Relaxed point defects in BaAl2Si2O8 (C2/c)

Each is one defect in a periodic cell, named by the atoms that it adds and removes. Nearby atoms may have rearranged, and its site needn't be the most stable one. Unless it was free, the lattice is the bulk crystal's, which may come from another functional.

One interstitial Ag atom (AgAl8Ba4O32Si8, net moment 1 μB), relaxed in r2SCAN with the lattice free:
53
Lattice="-1.5809 0 8.7466 -8.1717 -6.5444 8.7164 8.1716 -6.5445 -8.7164" pbc="T T T"
O 6.021 -7.992 -6.145
O 4.157 -5.017 -4.412
O 5.711 -7.399 -3.542
Al 5.502 -5.679 -3.454
Ba 2.872 -3.308 -2.419
O 2.534 -7.969 -2.265
O 5.073 -5.211 -1.842
Si 2.02 -7.454 -0.82
O 1.894 -5.842 -0.768
O 0.601 -8.116 -0.418
O 0.533 -11.37 -0.186
O 1.469 -3.286 -0.074
O 3.136 -8.051 0.221
Si 0.92 -1.781 0.27
Al 0.949 -4.902 0.354
O 4.794 -5.709 0.816
Al 4.612 -7.437 0.967
O 1.405 -5.198 2.017
Ba 2.17 -9.958 2.05
Ag -0.393 -8.015 2.178
O -2.19 -5.198 2.34
Si 1.274 -5.636 3.571
O 1.224 -7.245 3.743
Al -1.734 -4.902 4.003
Si -1.706 -1.781 4.087
O -0.017 -4.974 4.293
O -0.092 -1.73 4.281
O -2.254 -3.286 4.431
O -1.318 -11.37 4.543
O 0.928 -9.864 4.496
Si 0.292 -11.357 4.724
O -1.386 -8.116 4.775
Al 0.334 -8.26 4.889
O -2.68 -5.842 5.125
Si -2.806 -7.454 5.176
O -3.32 -7.969 6.622
Ba -3.657 -3.308 6.776
Al -6.288 -5.679 7.811
O -6.496 -7.398 7.899
Al -2.7 -8.26 8.215
Si -2.658 -11.357 8.38
O -3.295 -9.864 8.607
O -4.943 -5.017 8.769
O -2.349 -4.974 8.81
O -2.275 -1.73 8.822
O -3.59 -7.245 9.36
Si -3.64 -5.636 9.532
O -6.806 -7.992 10.502
Ba -4.536 -9.958 11.053
Al -6.978 -7.437 12.136
O -7.16 -5.709 12.288
O -5.502 -8.051 12.882
O -7.439 -5.21 14.945
